Relaxed structures: NiHgF6

In NiHgF6, every Ni atom was replaced by Pd or Pt. Each began in the structure of NiHgF6, and the atoms and the lattice relaxed within its symmetry.

NiHgF6 (R-3), relaxed in PBEsol+U (VASP):
{"group": "R-3", "cell": {"a": 4.997, "c": 13.816}, "sites": [["F", "18f", 0.0293, 0.7279, 0.4264], ["Hg", "3a", 0, 0, 0], ["Ni", "3b", 0, 0, 0.5]]}

NiHgF6 (R-3), relaxed in r2SCAN+rVV10 (our DFT code):
{"group": "R-3", "cell": {"a": 4.927, "c": 13.867}, "sites": [["F", "18f", 0.0211, 0.3953, 0.0926], ["Hg", "3a", 0, 0, 0], ["Ni", "3b", 0, 0, 0.5]]}

NiHgF6 (R-3), relaxed in LDA+U (SIESTA):
{"group": "R-3", "cell": {"a": 4.829, "c": 13.568}, "sites": [["F", "18f", 0.0089, 0.4017, 0.0915], ["Hg", "3a", 0, 0, 0], ["Ni", "3b", 0, 0, 0.5]]}

PdHgF6 (R-3), relaxed in PBEsol (our DFT code):
{"group": "R-3", "cell": {"a": 5.169, "c": 14.588}, "sites": [["F", "18f", 0.0181, 0.3102, 0.4233], ["Hg", "3a", 0, 0, 0], ["Pd", "3b", 0, 0, 0.5]]}

PdHgF6 (R-3), relaxed in PBEsol+U (VASP):
{"group": "R-3", "cell": {"a": 5.135, "c": 14.623}, "sites": [["F", "18f", 0.0185, 0.3758, 0.09], ["Hg", "3a", 0, 0, 0], ["Pd", "3b", 0, 0, 0.5]]}

PdHgF6 (R-3), relaxed in r2SCAN+rVV10 (our DFT code):
{"group": "R-3", "cell": {"a": 5.039, "c": 14.588}, "sites": [["F", "18f", 0.009, 0.6315, 0.0899], ["Hg", "3a", 0, 0, 0], ["Pd", "3b", 0, 0, 0.5]]}

PdHgF6 (R-3), relaxed in LDA+U (SIESTA):
{"group": "R-3", "cell": {"a": 4.942, "c": 14.2}, "sites": [["F", "18f", 0.0034, 0.6165, 0.9113], ["Hg", "3a", 0, 0, 0], ["Pd", "3b", 0, 0, 0.5]]}

PtHgF6 (R-3), relaxed in PBEsol (our DFT code):
{"group": "R-3", "cell": {"a": 5.179, "c": 14.802}, "sites": [["F", "18f", 0.0193, 0.3743, 0.0897], ["Hg", "3a", 0, 0, 0], ["Pt", "3b", 0, 0, 0.5]]}

PtHgF6 (R-3), relaxed in PBEsol+U (VASP):
{"group": "R-3", "cell": {"a": 5.154, "c": 14.845}, "sites": [["F", "18f", 0.0152, 0.6402, 0.0896], ["Hg", "3a", 0, 0, 0], ["Pt", "3b", 0, 0, 0.5]]}

PtHgF6 (R-3), relaxed in r2SCAN+rVV10 (our DFT code):
{"group": "R-3", "cell": {"a": 5.054, "c": 14.795}, "sites": [["F", "18f", 0.0065, 0.6305, 0.0895], ["Hg", "3a", 0, 0, 0], ["Pt", "3b", 0, 0, 0.5]]}

PtHgF6 (R-3), relaxed in LDA+U (SIESTA):
{"group": "R-3", "cell": {"a": 4.97, "c": 14.364}, "sites": [["F", "18f", 0.0046, 0.3867, 0.9117], ["Hg", "3a", 0, 0, 0], ["Pt", "3b", 0, 0, 0.5]]}

PdHgF6 (R-3), held on the lattice of NiHgF6, relaxed in r2SCAN (our DFT code):
{"group": "R-3", "cell": {"a": 4.997, "c": 13.958}, "sites": [["F", "18f", 0.0012, 0.6178, 0.9116], ["Hg", "3a", 0, 0, 0], ["Pd", "3b", 0, 0, 0.5]]}

PdHgF6 (R-3), held on the lattice of NiHgF6, relaxed in PBEsol (our DFT code):
{"group": "R-3", "cell": {"a": 5.046, "c": 13.929}, "sites": [["F", "18f", 0.0033, 0.3809, 0.0883], ["Hg", "3a", 0, 0, 0], ["Pd", "3b", 0, 0, 0.5]]}

PdHgF6 (R-3), held on the lattice of NiHgF6, relaxed in PBEsol+U (VASP):
{"group": "R-3", "cell": {"a": 4.998, "c": 13.815}, "sites": [["F", "18f", 0.0034, 0.3864, 0.9118], ["Hg", "3a", 0, 0, 0], ["Pd", "3b", 0, 0, 0.5]]}

PdHgF6 (R-3), held on the lattice of NiHgF6, relaxed in r2SCAN+rVV10 (our DFT code):
{"group": "R-3", "cell": {"a": 4.926, "c": 13.867}, "sites": [["F", "18f", 0.0077, 0.6169, 0.9118], ["Hg", "3a", 0, 0, 0], ["Pd", "3b", 0, 0, 0.5]]}

PdHgF6 (R-3), held on the lattice of NiHgF6, relaxed in LDA+U (SIESTA):
{"group": "R-3", "cell": {"a": 4.83, "c": 13.565}, "sites": [["F", "18f", 0.018, 0.4043, 0.9124], ["Hg", "3a", 0, 0, 0], ["Pd", "3b", 0, 0, 0.5]]}
